Relaxed surfaces of Na2Si2O5 (P21/c)

Miller indices refer to the conventional cell with roughly a = 8.1 Å, b = 4.8 Å, c = 12.3 Å, beta = 104.0°. A slab's termination, or an adsorbate's site, needn't be the most stable one. Unless it was free, the lattice is the bulk crystal's, which may come from another functional.

A (311) slab (40 Na, 100 O and 40 Si atoms), relaxed in r2SCAN with the first 68 atoms held:
180
Lattice="13.1747 0 0 -3.4975 16.2455 0 0 0 25.5571" pbc="T T F"
Si 4.145 0.132 10.778
O 7.866 13.236 10.824
Na -1.772 14.699 10.836
O 11.052 0.443 10.852
Na 7.5 7.093 10.973
O 1.386 7.36 11.029
Si 3.024 10.697 11.008
Si 2.945 7.653 11.077
O 9.554 10.136 11.139
Na 7.665 3.821 11.343
O 4.354 11.498 11.337
Na -1.709 11.653 11.331
O 11.126 5.45 11.447
O 3.943 1.599 11.491
O 0.478 0.547 11.612
Si 10.087 1.563 11.57
Si 4.913 2.878 11.809
O 1.348 3.894 11.767
O 11.057 2.842 11.888
O 0.376 15.237 11.931
Na 7.335 0.62 12.035
Na 0.037 9.034 12.047
O 7.149 9.188 12.041
O 1.949 10.551 12.24
Si 8.558 13.034 12.302
O 10.117 13.326 12.349
Si 8.478 9.989 12.371
Na 4.003 13.594 12.406
O 3.949 3.998 12.527
Na 0.101 5.988 12.543
Si 10.856 4.309 12.601
O 3.637 7.45 12.555
O 6.157 2.561 12.727
O 7.069 5.815 12.83
O 8.092 11.536 12.785
O 1.636 13.086 12.772
O 9.589 0.925 13.002
Na -0.049 2.388 13.014
Si 2.37 4.067 12.956
O 9.277 4.378 13.03
Na 5.726 11.027 13.151
O -0.388 11.295 13.208
Si 1.25 14.632 13.186
Si 1.17 11.588 13.255
O 7.78 14.071 13.317
Na 5.891 7.756 13.522
O 2.579 15.433 13.516
Na 9.691 15.588 13.51
O 9.352 9.384 13.626
O 2.169 5.533 13.67
Si 8.312 5.498 13.748
O 11.878 4.481 13.79
O -0.427 7.829 13.945
Si 3.139 6.813 13.987
O 2.1 2.926 14.11
O 9.283 6.777 14.066
Na 5.561 4.555 14.214
Na -1.737 12.969 14.226
O 5.375 13.123 14.22
O 0.175 14.485 14.418
Si 10.281 0.723 14.48
O 11.84 1.016 14.528
Si 6.704 13.924 14.549
Na 5.726 1.283 14.584
O 2.174 7.933 14.706
Na -1.674 9.923 14.721
O 1.862 11.385 14.734
Si 9.081 8.244 14.779
Na -0.291 11.569 6.221
O -2.311 11.751 6.777
O 1.18 12.455 7.485
Na 7.953 10.802 7.706
O 3.331 10.905 7.68
Na 5.923 15.731 7.728
O 10.384 1.588 7.762
O 4.105 8.196 7.864
Na 5.218 1.017 8.016
O 6.159 3.131 8.034
Si 4.417 9.779 7.966
O 12.131 3.633 8.115
O 4.94 5.421 8.247
O 3.769 16.057 8.207
Na 7.299 5.335 8.341
O 0.641 5.801 8.339
O 5.846 10.293 8.25
Si 10.559 11.776 8.323
Si 11.662 2.117 8.4
Si 2.38 12.165 8.442
Si -0.731 5.152 8.478
Na -0.216 13.954 8.459
O 7.005 14.09 8.505
O 9.092 12.547 8.593
Na 8.023 1.939 8.653
O 10.075 10.123 8.684
O 3.446 3.213 8.758
Si 4.924 3.784 8.815
Si 4.821 6.932 8.845
O 11.169 5.962 8.883
O 3.1 13.567 8.911
O 12.813 1.421 9.227
Na 0.338 8.084 9.2
O 6.223 7.476 9.284
O -1.593 12.463 9.337
Si 8.301 13.766 9.321
Si 3.419 15.16 9.482
O -0.405 16.142 9.608
O 9.307 15.068 9.668
Na 2.247 4.926 9.77
O 2.099 11.333 9.822
Na 5.507 13.096 9.915
O 8.808 5.329 10.007
O 3.705 6.688 10.015
Si 10.438 9.276 10.046
Na 2.006 1.955 10.095
Si 10.157 6.096 10.226
O 9.856 7.71 10.231
O 2.147 16.092 10.184
O -1.186 9.265 10.305
O 5.406 3.677 10.441
Na 5.889 9.576 10.382
Si 12.608 0.237 10.464
O 3.426 9.162 10.537
O 8.834 1.958 10.712
O 4.425 14.942 10.684
O 4.392 6.417 14.845
O 5.303 9.68 14.873
O 6.302 15.46 15.02
O 7.82 4.699 15.116
Si 0.618 8.139 15.093
Na 3.84 15.045 15.175
O 3.369 0.665 15.326
Si 3.069 2.28 15.331
O -2.26 15.356 15.252
O 7.582 8.529 15.373
O 9.521 1.687 15.543
Na 11.22 6.42 15.463
Si -0.71 15.345 15.511
O 4.418 3.047 15.55
Na 4.222 11.525 15.642
O 7.629 13.289 15.735
Na 10.979 3.45 15.787
O 10.134 8.479 15.949
O 0.422 9.553 15.889
Si 6.31 9.461 16.075
Si 1.428 10.856 16.237
O -1.853 12.158 16.22
O 7.003 0.9 16.273
O 0.413 6.955 16.33
Na 12.888 0.292 16.357
O 6.629 11.054 16.646
Si 8.405 1.443 16.712
O 2.057 2.414 16.674
Si 8.302 4.592 16.742
O 9.78 5.162 16.799
Na 5.203 6.436 16.904
O -0.347 14.498 16.873
O 0.636 12.075 16.964
Si 0.782 3.224 17.079
O 2.723 10.531 17.052
Na 9.945 10.667 17.098
Si 7.348 12.456 17.115
O 12.585 2.575 17.219
Na 5.927 3.041 17.217
Si 1.563 6.258 17.157
Si -0.83 12.846 17.234
O 8.286 2.954 17.31
O 3.882 14.329 17.307
O 1.095 4.742 17.443
O 5.96 8.565 17.35
O 7.067 5.245 17.523
Na 8.008 7.359 17.541
Si 5.312 14.843 17.591
O 9.121 0.179 17.693
O 2.842 6.788 17.795
Na 3.805 8.89 17.829
O 6.397 13.717 17.877
Na 1.776 13.82 17.851
O 8.548 12.167 18.072
O -1.135 12.871 18.781
Na 10.019 13.052 19.337
